Relaxed structures: amorphous In38Zn37Si25 oxide

A learned potential made each cell by melting and quenching, and DFT then relaxed it at 0 K.

A cell of the glass, with its volume free (In16O59Si10Zn15), relaxed in r2SCAN+rVV10:
100
Lattice="10.7727 0 0 0 10.7727 0 0 0 10.7727" pbc="T T T"
O 8.875 0.918 0.109
Si 3.325 5.824 0.184
O 9.098 4.215 0.25
Si 8.605 10.092 0.372
O 0.737 2.806 0.553
In 7.097 4.947 0.592
In 3.143 9.357 0.685
O 1.852 5.602 0.937
O 1.06 8.386 0.925
O 4.607 5.4 1.097
Si 6.298 1.835 1.432
In 9.385 2.497 1.453
O 7.286 3.081 1.626
O 5.126 8.823 1.621
In 1.797 1.488 1.791
O 8.929 9.255 1.774
O 7.047 0.534 2.045
O 4.915 2.17 2.239
Zn 0.126 9.731 2.257
O 2.202 10.245 2.33
O 7.109 5.918 2.428
O 10.635 0.899 2.518
O 10.208 6.284 2.521
In 1.427 6.814 2.603
In 5.201 6.773 2.693
In 8.47 7.34 2.932
In 6.154 9.965 3.234
O 3.209 7.567 3.27
O 2.672 2.361 3.45
O 9.764 3.328 3.37
Si 4.205 1.807 3.644
O 4.362 0.198 3.823
O 6.711 8.106 3.949
O 0.669 8.614 3.875
Zn 10.592 5.055 3.976
In 2.836 9.524 4.201
O 1.703 5.401 4.337
Zn 10.772 0.896 4.45
O 4.905 5.575 4.394
O 7.381 2.963 4.729
Si 8.933 3.238 4.785
O 4.669 2.48 5.049
Zn 2.605 3.682 4.966
Zn 5.934 4.132 5.002
O 9.38 7.418 5.02
Si 10.39 8.676 5.131
O 9.654 10.098 5.141
O 1.615 0.145 5.281
O 6.614 10.523 5.349
In 3.388 6.551 5.379
O 4.172 8.581 5.511
O 9.616 1.975 5.63
O 9.497 4.566 5.56
Zn 6.202 8.513 5.813
Zn 8.237 0.496 5.966
Zn 5.32 0.961 6.243
O 1.768 2.501 6.334
O 0.543 8.608 6.517
Si 2.083 0.936 6.642
O 3.139 4.795 6.587
Zn 9.315 6.23 6.572
O 3.549 0.285 7.015
O 6.031 4.302 6.982
O 2.795 7.429 7.34
Zn 1.421 4.445 7.356
O 0.401 6.165 7.43
Zn 9.799 2.517 7.6
Si 1.233 7.527 7.584
Zn 4.024 9.019 7.557
O 5.899 8.374 7.731
O 8.801 8.552 7.836
O 8.897 0.676 7.865
O 8.096 5.742 7.924
O 1.091 0.602 7.961
O 6.173 0.723 8.021
Si 7.181 4.431 8.145
In 10.283 9.977 8.062
Zn 7.215 9.768 8.163
O 8.112 3.128 8.292
In 4.35 4.285 8.25
O 3.484 2.471 8.697
O 0.35 3.549 8.674
O 1.026 8.398 8.98
Zn 8.393 7.207 9.169
Zn 7.565 1.544 9.311
In 4.536 0.852 9.358
In 1.621 2.08 9.51
O 6.192 4.501 9.461
O 2.984 5.051 9.571
O 4.224 9.605 9.578
O 10.165 6.78 10.204
O 7.318 9.69 10.246
In 5.663 8.229 10.307
O 9.973 9.504 10.252
Si 0.164 8.163 10.376
O 5.983 1.658 10.624
In 0.186 4.816 10.559
O 7.167 6.92 10.573
O 3.57 7.41 10.646
O 2.66 0.715 10.766

A cell of the glass, with its volume free (In16O62Si11Zn16), relaxed in r2SCAN+rVV10:
105
Lattice="10.9616 0 0 0 10.9616 0 0 0 10.9616" pbc="T T T"
In 3.03 0.116 0.145
O 8.932 5.45 0.279
O 4.259 7.134 0.299
Zn 10.857 5.834 0.432
O 9.288 10.365 0.48
O 1.29 1.326 0.589
O 6.879 7.85 0.63
Si 5.298 8.292 0.624
O 10.814 3.717 0.729
Si 1.288 2.966 0.864
O 1.92 9.453 0.938
Si 8.746 1.093 0.95
O 7.079 0.622 1.069
O 8.234 2.783 1.263
Zn 8.312 8.891 1.463
In 0.171 10.452 1.653
Zn 6.534 2.479 2.013
O 10.19 8.51 2.048
O 4.915 8.971 2.104
O 5.015 3.57 2.18
In 9.214 4.426 2.162
O 4.018 0.555 2.26
O 9.661 0.956 2.33
O 1.823 3.191 2.396
O 10.763 5.936 2.403
Zn 2.929 9.505 2.74
Zn 3.515 2.332 2.851
O 7.252 4.976 2.87
In 5.951 10.826 2.901
O 4.875 6.169 3.006
Si 5.637 4.788 3.093
Si 10.464 7.343 3.132
O 7.457 9.404 3.175
O 1.313 10.451 3.424
O 6.996 1.669 3.826
O 9.775 3.752 4.026
In 5.237 7.922 4.013
O 9.162 7.214 4.089
O 3.159 8.097 4.143
O 0.662 7.766 4.161
In 9.205 1.678 4.256
In 0.97 3.665 4.304
O 2.142 5.539 4.409
Zn 7.777 5.99 4.451
O 0.38 1.613 4.673
O 5.51 4.272 4.659
O 5.109 10.009 4.737
Si 0.632 0.018 4.799
O 3.054 2.842 4.771
Si 2.012 7.128 4.757
In 8.455 9.012 4.973
O 10.028 10.488 4.989
Zn 3.695 4.664 5.217
O 6.717 7.443 5.392
In 6.577 2.821 5.715
O 7.767 4.917 6.041
O 7.359 10.573 6.037
O 1.729 10.748 6.022
Si 5.726 10.606 6.115
O 8.55 2.27 6.241
O 5.174 1.187 6.263
In 3.065 1.46 6.263
O 0.547 3.789 6.355
O 4.234 6.124 6.446
O 1.935 7.262 6.393
In 9.591 4.355 6.677
In 6.255 5.985 7.029
O 8.976 8.567 6.985
Zn 8.734 0.569 7.167
O 5.69 3.791 7.397
Si 2.963 6.506 7.407
O 5.34 9.769 7.448
O 10.27 6.327 7.654
Zn 0.452 2.372 7.822
Zn 1.14 10.337 7.875
O 10.524 0.586 7.968
O 2.324 1.941 8.069
O 2.458 5.139 8.15
Si 9.883 7.819 8.154
In 7.233 8.877 8.213
O 0.161 8.77 8.636
O 10.281 3.775 8.663
Zn 0.612 5.287 8.664
O 6.175 7.227 8.651
O 3.282 7.435 8.685
Zn 4.136 9.128 8.796
O 7.77 10.748 8.848
Si 6.118 3.812 8.98
O 7.361 4.878 9.106
O 2.469 10.049 9.274
Zn 3.388 2.791 9.412
O 8.833 7.863 9.41
O 6.87 2.475 9.495
Zn 9.695 10.8 9.573
O 4.768 4.245 9.766
In 6.233 0.55 10.046
Zn 1.602 8.403 10.066
O 4.372 1.33 10.208
In 8.856 3.572 10.161
Zn 7.576 6.555 10.216
In 3.272 5.673 10.26
O 1.256 6.477 10.312
O 9.345 1.573 10.459
O 5.148 9.571 10.5
O 2.307 3.721 10.774

A cell of the glass, with its volume free (In16O59Si10Zn15), relaxed in r2SCAN+rVV10:
100
Lattice="10.9021 0 0 0 10.9021 0 0 0 10.9021" pbc="T T T"
O 8.452 7.75 0.053
O 4.489 0.172 0.172
O 7.594 0.648 0.244
O 1.249 4.463 0.321
Zn 7.412 2.579 0.417
O 6.033 5.627 0.35
O 2.354 9.51 0.501
In 6.325 9.982 0.581
In 0.455 8.946 0.72
O 3.908 3.953 1.012
O 10.426 10.76 1.124
O 1.021 1.993 1.458
In 0.141 5.772 1.581
Si 8.556 7.902 1.682
O 5.007 9.055 1.903
O 7.884 9.346 1.989
O 6.318 3.037 2.116
O 10.153 7.829 2.125
In 3.304 10.461 2.074
Si 0.272 0.75 2.247
In 2.369 3.413 2.281
O 3.964 1.641 2.351
In 6.125 5.214 2.38
O 7.814 6.668 2.429
O 1.878 5.36 2.813
O 4.537 6.538 2.927
Zn 8.257 0.058 3.038
Si 5.481 1.94 3.023
O 1.405 10.784 3.001
O 6.343 0.58 3.121
O 10.002 4.815 3.065
Si 4.669 8.139 3.205
O 9.978 1.077 3.311
O 3.167 8.749 3.535
In 8.657 5.801 4.233
Zn 3.011 5.954 4.269
O 1.599 3.127 4.36
Zn 0.53 4.828 4.366
O 6.724 5.065 4.386
O 5.691 8.374 4.448
O 5.034 2.548 4.483
Zn 1.618 8.345 4.555
O 8.381 10.435 4.968
In 10.56 0.068 5.142
Zn 6.464 10.057 5.094
O 1.185 6.42 5.19
O 10.806 8.919 5.178
O 4.937 0.199 5.672
O 1.804 0.775 5.723
Si 1.27 2.301 5.715
In 5.983 6.607 5.723
O 8.04 7.181 5.669
O 4.08 5.804 5.793
Si 5.242 1.786 5.911
O 10.553 2.119 5.913
O 9.613 4.735 6.056
O 6.636 2.355 6.532
Zn 8.862 2.872 6.503
O 2.47 8.452 6.506
In 8.863 8.986 6.46
In 3.139 10.384 6.735
Zn 0.657 7.616 6.78
O 1.822 3.246 6.986
O 4.077 2.051 7.062
Zn 0.357 4.796 7.163
Zn 8.617 5.984 7.265
O 7.003 9.663 7.253
O 10.218 10.51 7.271
O 5.199 7.818 7.377
In 3.42 6.672 7.573
O 9.802 7.534 7.672
O 6.716 5.729 7.828
Si 3.164 3.067 7.958
O 1.411 6.134 7.976
In 6.2 3.718 8.129
Si 5.773 9.123 8.149
O 4.076 4.361 8.237
O 8.3 3.287 8.297
O 4.51 10.148 8.346
O 1.799 10.502 8.475
Si 0.188 10.603 8.628
O 10.75 3.928 8.847
O 10.676 1.094 9.411
O 2.713 2.398 9.391
Si 9.226 4.025 9.412
O 8.838 5.613 9.436
Zn 9.898 7.477 9.572
O 3.443 6.762 9.703
O 6.245 8.7 9.686
O 10.449 9.495 9.685
In 6.968 6.68 9.818
Zn 3.242 10.047 9.827
Zn 1.69 5.882 9.884
O 6.029 2.876 9.97
In 0.712 2.683 10.327
Zn 9.271 0.264 10.508
Zn 4.17 5.472 10.807
O 0.425 7.011 10.815
In 4.358 2.21 10.884
O 9.181 3.293 10.859

A cell of the glass, with its volume free (In16O62Si11Zn16), relaxed in r2SCAN+rVV10:
105
Lattice="11.0612 0 0 0 11.0612 0 0 0 11.0612" pbc="T T T"
O 5.076 5.439 0.036
O 3.562 9.728 0.336
In 9.303 6.871 0.425
Si 0.81 1.927 0.626
O 7.555 3.945 0.617
In 4.621 0.7 0.67
Zn 0.624 5 0.83
O 10.243 1.851 0.929
O 4.317 2.718 1.01
O 1.601 0.662 1.222
O 1.341 3.262 1.335
In 0.58 9.75 1.333
O 10.8 7.876 1.406
O 7.93 1.038 1.503
O 3.427 6.831 1.497
In 7.702 9.95 1.509
In 5.692 4.123 1.631
O 7.64 7.893 1.635
O 9.893 5.396 1.84
O 5.674 10.318 1.894
Si 9.426 1.078 2.143
In 4.037 8.927 2.312
O 9.855 10.587 2.302
O 1.449 5.497 2.606
In 2.953 2.745 2.663
In 8.489 4.196 2.768
O 6.846 5.594 2.765
Si 2.965 5.929 2.84
O 2.01 9.357 2.776
O 3.992 0.922 3.031
O 3.961 4.631 2.979
Zn 10.961 6.731 2.962
Si 7.057 7.199 3.013
O 6.688 3.026 3.3
O 5.548 7.793 3.322
O 9.409 2.048 3.452
O 1.454 1.924 3.876
Zn 5.515 11.001 3.871
In 2.355 11.039 3.96
O 3.008 6.855 4.145
O 8.15 7.451 4.15
O 9.587 4.552 4.536
O 4.049 9.752 4.543
In 11.025 3.143 4.648
O 7.269 10.844 4.609
Zn 7.827 1.617 4.705
O 0.167 7.02 4.838
In 5.714 3.801 4.941
Zn 9.277 6.349 5.283
In 4.454 7.829 5.27
O 3.926 2.917 5.369
O 0.853 10.61 5.429
Zn 0.164 8.824 5.464
Zn 1.731 6.11 5.604
O 1.586 4.154 5.698
O 5.397 5.649 5.865
Zn 7.734 9.49 5.956
O 7.118 2.745 6.061
O 10.485 1.801 6.225
O 6.34 8.067 6.157
Si 2.686 3.123 6.368
O 9.428 8.362 6.402
Si 0.643 0.757 6.516
O 7.904 5.748 6.624
O 2.03 1.631 6.681
Si 6.529 6.544 6.712
O 3.201 6.761 6.847
O 0.676 8.295 7.408
Zn 7.613 3.887 7.451
Zn 4.413 5.292 7.735
O 10.263 6.127 7.7
Si 10.24 7.752 7.697
O 3.178 3.725 7.835
O 7.734 9.961 7.915
O 0.318 0.171 7.99
Zn 2.398 7.961 8.037
O 5.962 6.643 8.243
Zn 10.317 2.285 8.284
O 0.304 3.906 8.329
O 5.848 3.953 8.586
O 3.037 9.579 8.793
O 8.868 4.057 8.898
Si 10.243 4.965 8.855
O 9.622 8.246 9.093
O 9.029 1.271 9.212
Zn 4.858 2.479 9.234
In 7.294 8.247 9.187
Zn 6.759 10.978 9.197
In 9.693 10.353 9.277
Zn 1.939 3.742 9.405
In 1.881 0.179 9.494
O 5.552 9.344 9.672
O 3.667 1.13 9.802
Zn 6.679 5.118 9.921
O 3.65 7.437 10.011
Si 4.019 9.056 9.987
O 0.986 2.09 10.071
O 7.813 6.571 10.187
O 6.223 1.362 10.26
O 10.653 5.571 10.295
O 0.374 10.148 10.399
O 2.42 5.19 10.624
O 8.061 9.872 10.559
In 8.087 2.242 10.728
Si 3.641 6.151 11.029

A cell of the glass, with its volume free (In16O59Si10Zn15), relaxed in r2SCAN+rVV10:
100
Lattice="10.7962 0 0 0 10.7962 0 0 0 10.7962" pbc="T T T"
O 1.26 1.085 0.099
O 0.281 6.216 0.178
O 1.314 8.965 0.254
O 7.852 5.366 0.402
Zn 3.073 0.794 0.608
In 10.791 2.504 0.71
O 3.387 5.184 1.045
Zn 7.945 3.196 1.199
Zn 4.646 3.594 1.232
O 3.743 8.39 1.224
Si 8.945 10.546 1.242
In 4.854 6.666 1.39
O 6.918 7.68 1.423
In 0.14 7.581 1.653
O 7.385 10.451 1.747
Si 7.588 6.206 1.816
O 9.502 9.107 1.813
O 9.839 3.979 1.853
O 9.742 0.977 2
O 3.322 0.251 2.445
O 6.322 5.452 2.483
O 6.876 2.788 2.648
O 0.959 5.866 2.712
O 8.909 6.454 2.652
Si 0.03 4.554 3.003
Zn 6.969 0.992 3.131
O 4.242 3.52 3.125
O 1.189 3.338 3.16
O 1.288 8.531 3.212
In 3.288 9.029 3.151
In 2.861 5.116 3.329
Zn 4.008 1.695 3.364
In 7.971 8.846 3.364
O 4.05 6.871 3.458
Zn 10.007 0.618 3.9
Zn 6.185 4.052 4.031
O 9.778 8.049 4.421
O 8.146 10.752 4.362
O 5.518 1.067 4.543
O 10.24 4.748 4.503
O 4.674 9.309 4.587
Si 0.506 8.536 4.668
O 7.067 7.657 4.809
In 8.776 6.298 5.026
O 0.395 10.142 4.989
Zn 5.194 6.754 5.109
In 1.016 3.136 5.303
O 10.245 1.766 5.436
O 7.763 4.55 5.384
O 2.365 4.754 5.366
Si 4.821 10.661 5.418
O 5.202 4.736 5.615
O 1.263 7.672 5.776
O 3.39 0.501 5.878
Zn 7.466 0.78 6.037
Zn 9.118 3.341 6.097
O 5.761 10.385 6.722
Zn 3.762 4.185 6.821
In 1.238 5.886 6.78
In 10.43 10.714 6.828
O 5.314 7.355 6.945
O 2.245 2.54 7.022
O 10.767 4.071 6.972
Zn 6.637 4.178 7.007
O 8.815 7.401 7.014
In 7.044 8.552 6.981
O 7.695 2.378 7.101
Si 2.833 1.046 7.323
O 8.37 10.401 7.322
O 1.729 0.019 7.847
O 2.835 5.412 8.125
O 10.594 9.045 8.246
O 4.085 1.301 8.338
Zn 0.674 2.86 8.333
O 5.101 3.638 8.264
Si 9.771 7.651 8.33
O 10.782 6.366 8.358
Zn 4.406 6.748 8.448
O 10.362 1.279 8.459
O 7.673 4.935 8.697
In 8.322 1.379 8.928
In 5.194 10.393 8.873
O 6.437 8.862 9.048
Si 5.107 2.492 9.429
O 6.279 1.298 9.508
O 3.059 7.445 9.709
O 8.952 7.451 9.715
In 0.465 10.427 9.688
In 9.684 5.123 9.828
O 0.742 3.861 9.958
Si 6.692 5.042 9.969
O 5.577 6.202 10.095
O 3.516 10.088 10.093
In 2.076 5.53 10.155
O 8.96 2.889 10.387
O 9.1 10.618 10.43
Zn 7.508 8.394 10.487
O 6.096 3.623 10.558
O 4.025 2.334 10.672
Si 2.877 8.714 10.671

A cell of the glass, with its volume free (In16O62Si11Zn16), relaxed in r2SCAN+rVV10:
105
Lattice="11.0393 0 0 0 11.0393 0 0 0 11.0393" pbc="T T T"
O 9.995 5.694 0.13
O 10.639 10.23 0.079
Zn 0.153 4.183 0.288
O 7.824 1.182 0.37
In 1.584 9.612 0.536
Zn 9.291 8.847 0.563
Zn 9.785 0.89 0.702
Zn 4.125 1.172 0.673
O 1.818 5.196 0.666
O 2.625 7.735 0.723
Si 6.791 0.044 0.878
O 7.533 9.621 1.036
O 6.765 6.632 1.175
O 3.213 10.619 1.262
O 7.841 4.131 1.758
Zn 5.984 4.838 1.799
Zn 6.426 8.368 1.909
In 8.775 5.948 1.993
O 9.738 7.758 2.047
O 0.738 1.347 2.191
O 3.576 2.046 2.346
O 6.271 0.444 2.366
O 0.036 3.867 2.365
O 9.329 1.672 2.549
O 4.176 4.692 2.488
Zn 2.826 8.039 2.717
O 1.339 9.386 2.662
In 1.905 4.888 2.751
In 2.358 0.303 2.947
O 4.895 7.96 2.931
Si 10.768 2.34 2.959
Si 4.1 3.248 3.253
Zn 10.984 8.272 3.339
O 1.522 6.714 3.54
In 7.834 0.769 3.653
O 5.614 2.925 3.764
O 8.212 6.221 4.011
O 2.895 3.588 4.345
O 8.152 9.919 4.374
O 10.849 2.388 4.594
Si 4.876 7.995 4.553
O 2.513 0.209 4.92
O 3.307 8.267 4.88
Zn 6.863 5.367 5.013
O 5.746 9.228 5.142
O 10.422 8.41 5.215
Si 6.056 2.608 5.306
O 5.33 6.643 5.346
O 7.536 1.944 5.353
Zn 1.74 6.943 5.477
Si 7.3 9.414 5.634
O 4.969 1.515 5.849
In 9.322 6.698 5.783
In 1.211 1.333 6.038
O 0.133 5.672 5.954
In 10.166 3.686 6.105
O 5.957 4.021 6.05
Zn 3.041 9.819 6.116
O 10.867 10.91 6.23
Zn 2.946 3.996 6.25
O 8.466 4.843 6.362
O 7.776 8.012 6.42
Si 10.92 9.336 6.476
O 1.391 8.698 6.725
O 1.145 3.254 6.785
O 2.748 5.855 6.902
O 7.305 10.407 6.906
Si 4.281 1.433 7.324
O 2.859 0.62 7.391
In 4.616 6.825 7.354
O 3.927 2.999 7.656
O 3.892 8.746 7.656
Zn 7.249 4.4 7.801
O 9.6 2.571 7.883
O 10.14 9.039 7.88
In 7.54 1.086 8.041
In 0.924 5.419 8.005
O 5.284 0.608 8.286
O 5.612 5.394 8.372
O 10.07 6.148 8.39
In 7.99 8.877 8.444
Zn 2.067 8.478 8.537
O 6.905 2.813 8.876
O 0.427 1.124 9.035
Si 10.664 2.549 9.122
Zn 10.358 10.565 9.127
O 6.071 8.206 9.204
Zn 2.316 0.949 9.342
In 4.738 9.86 9.306
O 8.444 10.748 9.28
O 0.625 3.826 9.352
In 4.478 3.775 9.528
O 1.611 6.844 9.506
O 7.964 5.246 9.648
O 2.525 9.993 9.682
Si 9.297 6.201 9.794
O 8.77 7.735 10.055
O 3.926 5.897 10.246
In 6.129 6.315 10.243
O 3.379 2.183 10.281
O 9.898 2.593 10.611
Si 2.503 6.403 10.837
In 7.737 3.251 10.856
O 5.514 10.958 10.924
O 5.808 4.128 11.027
